Relaxed structures from a DFT study of SiH3 adsorbed on hydroxylated α-Al2O3(0001), with 15.3 bridging OH per nm²

They can include metastable forms and reference structures, such as a clean host or a free molecule. Learned potentials proposed many of the starting structures, and made any amorphous part.

The free adsorbate (3 H and 1 Si atoms, net moment 1 μB), relaxed in r2SCAN+rVV10:
4
pbc="F F F"
Si -0.288 -0.031 -0.162
H 0.725 -0.815 -0.906
H 0.054 1.411 -0.136
H -0.491 -0.565 1.205

A slab (49 Al, 24 H, 84 O and 1 Si atoms, net moment 1 μB), relaxed in r2SCAN+rVV10 with the first 35 atoms held:
158
Lattice="12.5758 0 0 -6.2879 10.891 0 0 0 24" pbc="T T F"
Al 0.001 0 5
Al 8.085 1.556 5
Al 3.594 3.112 5
Al -0.897 4.668 5
Al 7.187 6.224 5
Al 2.696 7.78 5
Al -1.796 9.335 5
O 11.002 0.59 5.137
O 1.299 1.069 5.137
O 3.871 1.453 5.137
O 6.511 2.146 5.137
O 9.383 2.625 5.137
O -0.621 3.009 5.137
O 2.019 3.702 5.137
O 4.892 4.181 5.137
O 7.464 4.565 5.137
O -2.472 5.258 5.137
O 0.401 5.737 5.137
O 2.972 6.121 5.137
O 5.612 6.814 5.137
O -4.091 7.293 5.137
O -1.519 7.677 5.137
O 1.121 8.369 5.137
O 3.994 8.848 5.137
O 6.565 9.233 5.137
O -3.37 9.925 5.137
O -0.498 10.404 5.137
O 2.074 10.789 5.137
Al 5.391 1.038 6.002
Al 0.899 2.594 6.002
Al 8.984 4.149 6.002
Al 4.492 5.705 6.002
Al 0.001 7.261 6.002
Al -4.49 8.817 6.002
Al 3.594 10.373 6.002
Al 2.695 0.517 6.28
Al 10.778 2.074 6.282
Al 6.292 3.632 6.28
Al 1.796 5.191 6.28
Al -2.694 6.742 6.28
Al 5.389 8.299 6.279
Al 0.9 9.854 6.282
O 4.27 0.071 7.293
O 6.784 0.559 7.276
O 9.597 0.932 7.277
O -0.212 1.623 7.285
O 2.298 2.12 7.288
O 5.098 2.485 7.285
O 7.868 3.176 7.275
O 10.387 3.668 7.277
O 0.619 4.043 7.29
O 3.371 4.735 7.283
O 5.891 5.228 7.274
O 8.703 5.599 7.273
O -1.108 6.289 7.282
O 1.4 6.782 7.28
O 4.208 7.158 7.275
O 6.972 7.845 7.278
O -3.09 8.336 7.27
O -0.282 8.713 7.277
O 2.479 9.402 7.278
O 4.992 9.894 7.274
O -4.775 10.274 7.281
Al 3.593 3.122 8.14
Al 8.085 1.555 8.152
Al -0.901 4.669 8.152
Al 7.194 6.218 8.153
Al 2.697 7.786 8.154
Al -1.79 9.321 8.151
Al 6.279 10.885 8.152
Al 5.391 1.037 8.613
Al 0.89 2.603 8.612
Al 8.987 4.149 8.611
Al 4.502 5.725 8.606
Al 0.004 7.261 8.621
Al -4.503 8.798 8.602
Al 3.585 10.375 8.619
O 4.721 4.078 9.441
O -3.18 9.786 9.439
O 8.348 0.121 9.458
O 11.19 0.483 9.462
O 1.123 0.991 9.487
O 3.837 1.693 9.504
O 6.688 2.039 9.454
O 9.189 2.515 9.455
O -0.618 3.224 9.487
O 2.199 3.587 9.519
O 7.469 4.792 9.45
O -2.275 5.147 9.453
O 0.23 5.618 9.478
O 2.979 6.356 9.452
O 5.806 6.709 9.459
O 8.308 7.183 9.459
O -1.515 7.899 9.467
O 1.307 8.261 9.465
O 3.813 8.747 9.464
O 6.569 9.469 9.458
O -0.695 10.301 9.471
Al 2.702 0.447 10.283
Al 10.741 2.062 10.403
Al 6.322 3.642 10.385
Al 1.826 5.229 10.38
Al -2.683 6.74 10.403
Al 5.401 8.302 10.405
Al 0.897 9.855 10.407
Al 12.548 0.029 10.735
Al 8.043 1.57 10.728
Al 3.652 3.192 10.699
Al -0.917 4.673 10.716
Al 7.177 6.247 10.728
Al 2.683 7.82 10.732
Al -1.811 9.361 10.741
O 5.134 2.659 11.544
O -4.737 10.552 11.524
O 4.022 0.056 11.579
O 6.899 0.454 11.588
H 4.799 0.643 11.603
O 9.57 1.09 11.561
O 7.661 3.101 11.607
O 10.514 3.564 11.577
O 0.653 4.164 11.646
O 3.205 4.696 11.592
O 6.036 5.118 11.578
O 8.719 5.777 11.558
O -1.301 6.192 11.612
O 1.539 6.671 11.586
O 4.22 7.33 11.565
O 6.774 7.769 11.613
O -2.954 8.245 11.602
O -0.284 8.896 11.577
O 2.261 9.329 11.62
O 5.149 9.782 11.596
O -0.511 1.506 11.653
H 8.415 3.712 11.655
H 3.927 5.347 11.656
H -0.562 6.821 11.664
H 7.549 8.35 11.656
H 2.997 9.961 11.677
H 0.091 2.237 11.795
H 1.661 2.974 11.812
O 2.406 2.28 11.92
H -4.481 10.503 12.445
H 7.19 0.222 12.476
H 9.754 1.275 12.485
H 5.343 2.837 12.463
H -1.89 3.392 12.508
H 0.678 4.575 12.524
H 6.325 4.888 12.466
H 8.888 5.935 12.49
H 1.826 6.471 12.485
H 4.381 7.521 12.492
H -2.661 7.994 12.485
H -0.09 9.039 12.505
H 5.425 9.551 12.488
Si 2.648 2.015 13.59
H 2.21 0.646 13.944
H 4.07 2.22 13.934
H 1.771 3.019 14.241

A slab (49 Al, 24 H, 84 O and 1 Si atoms, net moment 1 μB), relaxed in r2SCAN+rVV10 with the first 35 atoms held:
158
Lattice="12.5758 0 0 -6.2879 10.891 0 0 0 24" pbc="T T F"
Al 0.001 0 5
Al 8.085 1.556 5
Al 3.594 3.112 5
Al -0.897 4.668 5
Al 7.187 6.224 5
Al 2.696 7.78 5
Al -1.796 9.335 5
O 11.002 0.59 5.137
O 1.299 1.069 5.137
O 3.871 1.453 5.137
O 6.511 2.146 5.137
O 9.383 2.625 5.137
O -0.621 3.009 5.137
O 2.019 3.702 5.137
O 4.892 4.181 5.137
O 7.464 4.565 5.137
O -2.472 5.258 5.137
O 0.401 5.737 5.137
O 2.972 6.121 5.137
O 5.612 6.814 5.137
O -4.091 7.293 5.137
O -1.519 7.677 5.137
O 1.121 8.369 5.137
O 3.994 8.848 5.137
O 6.565 9.233 5.137
O -3.37 9.925 5.137
O -0.498 10.404 5.137
O 2.074 10.789 5.137
Al 5.391 1.038 6.002
Al 0.899 2.594 6.002
Al 8.984 4.149 6.002
Al 4.492 5.705 6.002
Al 0.001 7.261 6.002
Al -4.49 8.817 6.002
Al 3.594 10.373 6.002
Al 2.695 0.517 6.282
Al 10.78 2.073 6.282
Al 6.292 3.631 6.279
Al 1.797 5.189 6.28
Al -2.696 6.742 6.277
Al 5.391 8.301 6.282
Al 0.9 9.855 6.279
O 4.279 0.066 7.28
O 6.788 0.556 7.28
O 9.597 0.93 7.278
O -0.21 1.626 7.282
O 2.301 2.125 7.291
O 5.11 2.49 7.283
O 7.868 3.174 7.279
O 10.383 3.667 7.272
O 0.624 4.048 7.291
O 3.377 4.732 7.288
O 5.886 5.223 7.281
O 8.698 5.597 7.272
O -1.115 6.289 7.272
O 1.403 6.783 7.281
O 4.203 7.153 7.281
O 6.968 7.845 7.276
O -3.094 8.336 7.271
O -0.287 8.712 7.28
O 2.476 9.402 7.279
O 4.992 9.896 7.277
O -4.774 10.272 7.275
Al 3.605 3.113 8.144
Al -0.907 4.665 8.143
Al -1.806 9.332 8.148
Al 0.003 0.003 8.157
Al 8.09 1.552 8.153
Al 7.189 6.223 8.151
Al 2.695 7.787 8.154
Al 5.399 1.022 8.609
Al 0.903 2.597 8.625
Al 8.977 4.142 8.611
Al 4.498 5.711 8.609
Al -0.012 7.276 8.599
Al -4.499 8.815 8.609
Al 3.598 10.378 8.618
O 0.194 5.647 9.445
O 8.292 7.178 9.448
O 8.355 0.118 9.469
O 11.193 0.487 9.463
O 1.127 0.972 9.472
O 3.87 1.656 9.456
O 6.695 2.028 9.466
O 9.204 2.511 9.458
O -0.612 3.242 9.468
O 2.227 3.61 9.53
O 4.697 4.077 9.495
O 7.456 4.79 9.452
O -2.292 5.137 9.454
O 2.984 6.319 9.488
O 5.797 6.707 9.459
O -1.532 7.883 9.462
O 1.308 8.247 9.467
O 3.813 8.738 9.457
O 6.567 9.467 9.455
O -3.185 9.806 9.45
O -0.682 10.282 9.474
Al 1.738 5.231 10.324
Al 2.697 0.49 10.399
Al 10.787 2.074 10.411
Al 6.319 3.638 10.385
Al -2.731 6.709 10.391
Al 5.413 8.318 10.402
Al 0.905 9.841 10.389
Al -0.013 0.032 10.737
Al 8.081 1.575 10.724
Al 3.634 3.042 10.702
Al -0.922 4.683 10.716
Al 7.154 6.258 10.726
Al 2.727 7.808 10.735
Al -1.83 9.3 10.711
O 6.887 0.471 11.615
O 9.604 1.1 11.57
O -0.42 1.551 11.621
O 2.498 2.006 11.638
O 5.162 2.756 11.607
O 7.675 3.108 11.594
O -2.043 3.566 11.592
O 0.659 4.271 11.566
O 5.993 5.139 11.586
H 4.274 5.158 11.622
O 8.673 5.745 11.558
O -1.362 6.189 11.617
O 1.706 6.612 11.631
O 4.262 7.345 11.558
O 6.777 7.782 11.605
O -2.978 8.199 11.57
O -0.274 8.82 11.59
O 2.257 9.324 11.606
O 5.135 9.8 11.589
O -4.757 10.45 11.563
O -2.222 10.816 11.62
H 4.897 0.412 11.664
H 0.323 2.169 11.699
H 8.43 3.718 11.654
H -0.797 6.971 11.679
H 7.537 8.386 11.652
H 2.999 9.949 11.682
O 3.41 4.653 11.794
H 5.59 1.982 11.982
H 0.906 7.013 11.979
H 6.302 4.808 12.437
H 7.21 0.217 12.492
H 9.768 1.276 12.5
H 2.843 1.69 12.48
H -1.778 3.339 12.489
H 0.698 4.643 12.453
H 8.855 5.946 12.48
H 4.406 7.55 12.483
H -2.777 8.024 12.496
H -0.186 9.117 12.507
H 5.422 9.57 12.478
H -4.591 10.593 12.498
Si 3.228 4.629 13.497
H 1.834 4.932 13.876
H 3.607 3.285 13.98
H 4.158 5.666 13.995

A slab (49 Al, 24 H, 84 O and 1 Si atoms, net moment 1 μB), relaxed in r2SCAN+rVV10 with the first 35 atoms held:
158
Lattice="12.5758 0 0 -6.2879 10.891 0 0 0 24" pbc="T T F"
Al 0.001 0 5
Al 8.085 1.556 5
Al 3.594 3.112 5
Al -0.897 4.668 5
Al 7.187 6.224 5
Al 2.696 7.78 5
Al -1.796 9.335 5
O 11.002 0.59 5.137
O 1.299 1.069 5.137
O 3.871 1.453 5.137
O 6.511 2.146 5.137
O 9.383 2.625 5.137
O -0.621 3.009 5.137
O 2.019 3.702 5.137
O 4.892 4.181 5.137
O 7.464 4.565 5.137
O -2.472 5.258 5.137
O 0.401 5.737 5.137
O 2.972 6.121 5.137
O 5.612 6.814 5.137
O -4.091 7.293 5.137
O -1.519 7.677 5.137
O 1.121 8.369 5.137
O 3.994 8.848 5.137
O 6.565 9.233 5.137
O -3.37 9.925 5.137
O -0.498 10.404 5.137
O 2.074 10.789 5.137
Al 5.391 1.038 6.002
Al 0.899 2.594 6.002
Al 8.984 4.149 6.002
Al 4.492 5.705 6.002
Al 0.001 7.261 6.002
Al -4.49 8.817 6.002
Al 3.594 10.373 6.002
Al 2.695 0.521 6.28
Al 10.778 2.074 6.277
Al 6.289 3.633 6.283
Al 1.799 5.187 6.28
Al -2.695 6.741 6.282
Al 5.391 8.296 6.282
Al 0.902 9.854 6.279
O 4.275 0.064 7.289
O 6.784 0.555 7.281
O 9.596 0.929 7.273
O -0.217 1.621 7.272
O 2.301 2.115 7.281
O 5.101 2.485 7.282
O 7.867 3.177 7.276
O 10.381 3.669 7.272
O 0.612 4.044 7.28
O 3.375 4.735 7.28
O 5.891 5.229 7.277
O 8.7 5.604 7.276
O -1.111 6.289 7.28
O 1.399 6.78 7.28
O 4.208 7.154 7.278
O 6.976 7.849 7.282
O -3.088 8.348 7.291
O -0.28 8.714 7.283
O 2.478 9.397 7.279
O 4.994 9.89 7.273
O -4.765 10.271 7.291
Al -0.908 4.664 8.148
Al -1.784 9.337 8.144
Al 6.28 10.888 8.143
Al 8.088 1.555 8.151
Al 3.593 3.12 8.155
Al 7.189 6.226 8.157
Al 2.7 7.775 8.154
Al 5.397 1.043 8.61
Al 0.887 2.608 8.599
Al 8.975 4.147 8.609
Al 4.496 5.71 8.619
Al 0.01 7.245 8.609
Al -4.486 8.82 8.626
Al 3.588 10.365 8.611
O 1.093 0.979 9.445
O 9.191 2.511 9.449
O 8.354 0.122 9.453
O 11.182 0.469 9.454
O 3.882 1.652 9.489
O 6.695 2.039 9.46
O -0.634 3.215 9.462
O 2.207 3.579 9.468
O 4.711 4.07 9.457
O 7.466 4.799 9.456
O -2.287 5.138 9.451
O 0.217 5.614 9.475
O 2.965 6.341 9.47
O 5.804 6.71 9.464
O 8.313 7.195 9.472
O -1.519 7.879 9.457
O 1.306 8.251 9.466
O 3.815 8.734 9.458
O 6.575 9.465 9.468
O -3.162 9.833 9.531
O -0.692 10.301 9.495
Al 2.636 0.562 10.323
Al 10.744 2.041 10.391
Al 6.311 3.65 10.403
Al 1.802 5.173 10.391
Al -2.692 6.714 10.399
Al 5.398 8.297 10.412
Al 0.93 9.861 10.385
Al 12.553 0.015 10.717
Al 8.053 1.59 10.727
Al 3.624 3.14 10.736
Al -0.932 4.633 10.712
Al 7.173 6.254 10.737
Al 2.692 7.798 10.724
Al -1.754 9.265 10.703
H 5.18 0.487 11.623
O 6.893 0.471 11.588
O 9.573 1.077 11.559
O -0.46 1.523 11.615
O 2.607 1.941 11.633
O 5.161 2.678 11.558
O 7.676 3.114 11.606
O 10.497 3.53 11.571
O 0.623 4.154 11.589
O 3.155 4.656 11.608
O 6.034 5.132 11.59
O 8.717 5.782 11.564
O -1.325 6.147 11.622
O 1.497 6.695 11.617
O 4.214 7.323 11.571
O 6.767 7.774 11.622
O -2.891 8.229 11.639
O -0.225 8.976 11.607
O 2.288 9.332 11.593
O 5.143 9.789 11.593
O -4.73 10.495 11.567
H 0.108 2.303 11.668
H 8.436 3.717 11.653
H 3.897 5.281 11.684
H -0.494 6.633 11.672
H 7.51 8.391 11.7
H 3.043 9.942 11.652
O -1.974 10.875 11.797
H 1.812 2.332 12.001
H 0.206 8.197 11.969
H 7.205 0.139 12.437
H 9.755 1.278 12.48
H 5.306 2.883 12.484
H -1.875 3.354 12.496
H 0.711 4.449 12.507
H 6.321 4.902 12.479
H 8.882 5.926 12.499
H 1.82 6.443 12.493
H 4.378 7.501 12.501
H -2.544 7.912 12.48
H 5.407 9.563 12.49
H -4.687 10.867 12.454
Si -2.16 10.854 13.499
H 2.733 0.274 13.87
H 5.056 0.999 14.002
H -1.788 9.51 13.987

A slab (49 Al, 24 H, 84 O and 1 Si atoms, net moment 1 μB), relaxed in r2SCAN+rVV10 with the first 35 atoms held:
158
Lattice="12.5758 0 0 -6.2879 10.891 0 0 0 24" pbc="T T F"
Al 0.001 0 5
Al 8.085 1.556 5
Al 3.594 3.112 5
Al -0.897 4.668 5
Al 7.187 6.224 5
Al 2.696 7.78 5
Al -1.796 9.335 5
O 11.002 0.59 5.137
O 1.299 1.069 5.137
O 3.871 1.453 5.137
O 6.511 2.146 5.137
O 9.383 2.625 5.137
O -0.621 3.009 5.137
O 2.019 3.702 5.137
O 4.892 4.181 5.137
O 7.464 4.565 5.137
O -2.472 5.258 5.137
O 0.401 5.737 5.137
O 2.972 6.121 5.137
O 5.612 6.814 5.137
O -4.091 7.293 5.137
O -1.519 7.677 5.137
O 1.121 8.369 5.137
O 3.994 8.848 5.137
O 6.565 9.233 5.137
O -3.37 9.925 5.137
O -0.498 10.404 5.137
O 2.074 10.789 5.137
Al 5.391 1.038 6.002
Al 0.899 2.594 6.002
Al 8.984 4.149 6.002
Al 4.492 5.705 6.002
Al 0.001 7.261 6.002
Al -4.49 8.817 6.002
Al 3.594 10.373 6.002
Al 2.695 0.521 6.28
Al 10.778 2.075 6.278
Al 6.289 3.633 6.284
Al 1.798 5.187 6.279
Al -2.695 6.74 6.282
Al 5.391 8.296 6.282
Al 0.902 9.855 6.28
O 4.274 0.065 7.29
O 6.784 0.556 7.283
O 9.596 0.93 7.273
O -0.217 1.621 7.27
O 2.301 2.115 7.278
O 5.1 2.485 7.284
O 7.866 3.176 7.278
O 10.38 3.67 7.272
O 0.612 4.045 7.277
O 3.376 4.737 7.278
O 5.89 5.227 7.277
O 8.699 5.603 7.276
O -1.112 6.29 7.278
O 1.399 6.782 7.279
O 4.208 7.154 7.279
O 6.976 7.847 7.282
O -3.088 8.348 7.292
O -0.28 8.715 7.283
O 2.479 9.398 7.279
O 4.994 9.89 7.272
O -4.765 10.268 7.289
Al -0.906 4.665 8.149
Al -1.784 9.337 8.143
Al 6.281 10.889 8.142
Al 8.088 1.554 8.153
Al 3.59 3.122 8.155
Al 7.187 6.223 8.156
Al 2.701 7.777 8.153
Al 5.392 1.046 8.613
Al 0.889 2.608 8.601
Al 8.975 4.145 8.612
Al 4.492 5.708 8.62
Al 0.011 7.248 8.607
Al -4.487 8.816 8.624
Al 3.591 10.367 8.611
O 1.094 0.966 9.433
O 8.358 0.125 9.454
O 11.185 0.468 9.455
O 3.873 1.652 9.493
O 6.693 2.038 9.467
O 9.197 2.512 9.455
O -0.632 3.221 9.454
O 2.21 3.588 9.453
O 4.708 4.069 9.462
O 7.463 4.794 9.459
O -2.289 5.137 9.455
O 0.211 5.622 9.467
O 2.963 6.344 9.471
O 5.802 6.706 9.464
O 8.311 7.191 9.47
O -1.517 7.88 9.455
O 1.306 8.257 9.466
O 3.818 8.735 9.457
O 6.575 9.458 9.468
O -3.16 9.831 9.533
O -0.693 10.304 9.499
Al 2.629 0.553 10.321
Al 10.77 2.049 10.396
Al 6.301 3.641 10.407
Al 1.791 5.177 10.391
Al -2.695 6.713 10.394
Al 5.399 8.292 10.409
Al 0.933 9.866 10.385
Al 12.553 0.006 10.714
Al 8.068 1.593 10.727
Al 3.599 3.148 10.737
Al -0.932 4.637 10.717
Al 7.17 6.246 10.735
Al 2.695 7.803 10.722
Al -1.747 9.261 10.701
O 6.904 0.473 11.587
O 9.593 1.081 11.561
O -0.421 1.527 11.599
O 2.506 1.965 11.55
H 0.273 2.204 11.628
O 5.133 2.677 11.577
O 7.67 3.109 11.613
O 10.509 3.526 11.585
O 0.623 4.201 11.559
O 3.15 4.666 11.613
O 6.031 5.126 11.593
O 8.714 5.776 11.563
O -1.339 6.151 11.627
O 1.493 6.718 11.618
O 4.215 7.32 11.571
O 6.767 7.766 11.623
O -2.895 8.225 11.626
O -0.218 8.971 11.615
O 2.295 9.339 11.592
O 5.146 9.781 11.595
H 3.051 9.949 11.645
O -4.724 10.473 11.573
H 5.194 0.479 11.65
H 8.424 3.72 11.662
H 3.896 5.287 11.678
H -0.502 6.626 11.689
H 7.512 8.383 11.693
O -1.951 10.854 11.834
H 0.226 8.168 11.907
H 7.216 0.141 12.437
H 9.767 1.285 12.483
H 2.331 1.968 12.495
H 5.289 2.916 12.493
H -1.791 3.316 12.484
H 0.767 4.375 12.496
H 6.323 4.897 12.481
H 8.884 5.931 12.494
H 1.815 6.447 12.488
H 4.381 7.506 12.498
H -2.547 7.907 12.466
H 5.42 9.555 12.489
H -4.723 10.819 12.473
Si -2.079 10.736 13.534
H 2.889 0.406 13.924
H -1.961 9.323 13.953
H 5.308 0.684 14.064

A slab (49 Al, 24 H, 84 O and 1 Si atoms, net moment 1 μB), relaxed in r2SCAN+rVV10 with the first 35 atoms held:
158
Lattice="12.5758 0 0 -6.2879 10.891 0 0 0 24" pbc="T T F"
Al 0.001 0 5
Al 8.085 1.556 5
Al 3.594 3.112 5
Al -0.897 4.668 5
Al 7.187 6.224 5
Al 2.696 7.78 5
Al -1.796 9.335 5
O 11.002 0.59 5.137
O 1.299 1.069 5.137
O 3.871 1.453 5.137
O 6.511 2.146 5.137
O 9.383 2.625 5.137
O -0.621 3.009 5.137
O 2.019 3.702 5.137
O 4.892 4.181 5.137
O 7.464 4.565 5.137
O -2.472 5.258 5.137
O 0.401 5.737 5.137
O 2.972 6.121 5.137
O 5.612 6.814 5.137
O -4.091 7.293 5.137
O -1.519 7.677 5.137
O 1.121 8.369 5.137
O 3.994 8.848 5.137
O 6.565 9.233 5.137
O -3.37 9.925 5.137
O -0.498 10.404 5.137
O 2.074 10.789 5.137
Al 5.391 1.038 6.002
Al 0.899 2.594 6.002
Al 8.984 4.149 6.002
Al 4.492 5.705 6.002
Al 0.001 7.261 6.002
Al -4.49 8.817 6.002
Al 3.594 10.373 6.002
Al 2.696 0.519 6.281
Al 10.78 2.075 6.281
Al 6.289 3.631 6.281
Al 1.797 5.187 6.281
Al -2.694 6.743 6.281
Al 5.39 8.299 6.281
Al 0.899 9.854 6.281
O 4.275 0.066 7.281
O 6.789 0.559 7.278
O 9.598 0.933 7.279
O -0.216 1.621 7.28
O 2.297 2.115 7.278
O 5.106 2.489 7.279
O 7.869 3.177 7.28
O 10.382 3.671 7.278
O 0.615 4.045 7.279
O 3.377 4.733 7.281
O 5.89 5.227 7.278
O 8.7 5.601 7.279
O -1.114 6.289 7.28
O 1.399 6.782 7.278
O 4.208 7.156 7.279
O 6.97 7.845 7.281
O -3.092 8.338 7.278
O -0.283 8.712 7.279
O 2.478 9.401 7.28
O 4.992 9.894 7.278
O -4.775 10.268 7.279
Al 7.188 6.222 8.149
Al 0.001 -0.001 8.151
Al 8.086 1.555 8.151
Al 3.595 3.111 8.152
Al -0.897 4.666 8.151
Al 2.696 7.778 8.151
Al -1.795 9.334 8.151
Al 5.387 1.038 8.612
Al 0.896 2.594 8.612
Al 8.981 4.15 8.611
Al 4.489 5.706 8.612
Al -0.002 7.261 8.612
Al -4.494 8.818 8.611
Al 3.59 10.374 8.611
O 8.36 0.121 9.463
O 11.186 0.479 9.466
O 1.112 0.964 9.466
O 3.869 1.677 9.464
O 6.694 2.034 9.467
O 9.196 2.521 9.466
O -0.623 3.232 9.464
O 2.203 3.59 9.468
O 4.705 4.077 9.466
O 7.461 4.788 9.462
O -2.287 5.145 9.467
O 0.214 5.632 9.466
O 2.971 6.344 9.464
O 5.797 6.703 9.47
O 8.298 7.188 9.467
O -1.521 7.9 9.463
O 1.304 8.257 9.468
O 3.805 8.744 9.464
O 6.563 9.454 9.465
O -3.187 9.813 9.468
O -0.685 10.299 9.466
Al 2.697 0.518 10.387
Al 10.78 2.073 10.387
Al 6.288 3.629 10.387
Al 1.798 5.185 10.388
Al -2.691 6.741 10.387
Al 5.386 8.298 10.385
Al 0.899 9.853 10.387
Al 12.554 0.021 10.722
Al 8.062 1.576 10.722
Al 3.571 3.132 10.724
Al -0.919 4.688 10.723
Al 7.168 6.239 10.718
Al 2.672 7.799 10.722
Al -1.818 9.355 10.723
O 6.937 0.443 11.609
O 9.603 1.1 11.568
O -0.423 1.54 11.629
O 2.445 1.998 11.609
O 5.112 2.656 11.568
O 7.66 3.098 11.627
O -2.045 3.555 11.61
H 8.414 3.713 11.649
O 0.621 4.211 11.568
O 3.17 4.653 11.629
O 6.04 5.114 11.608
O 8.709 5.763 11.562
O -1.321 6.209 11.628
O 1.549 6.667 11.61
O 4.216 7.325 11.568
O 6.775 7.768 11.628
O -2.945 8.222 11.607
H 7.525 8.389 11.628
O -0.277 8.878 11.568
O 2.272 9.321 11.627
O 5.135 9.78 11.6
H 3.025 9.937 11.647
O -4.769 10.432 11.566
O -2.22 10.876 11.628
H 4.821 0.599 11.651
H 0.33 2.155 11.652
H 3.923 5.268 11.652
H -0.568 6.824 11.652
H 7.33 0.159 12.437
H 2.835 1.714 12.439
H -1.652 3.271 12.438
H 6.43 4.83 12.439
H 1.941 6.384 12.439
H -2.558 7.94 12.44
H 9.768 1.361 12.474
H 5.282 2.909 12.475
H 0.789 4.467 12.474
H 8.879 5.998 12.473
H 4.377 7.587 12.475
H -0.109 9.132 12.474
H 5.485 9.515 12.454
H -4.6 10.678 12.475
H 7.149 6.319 14.136
H -4.767 8.697 14.093
H 5.428 8.086 14.226
Si 6.821 7.699 14.572
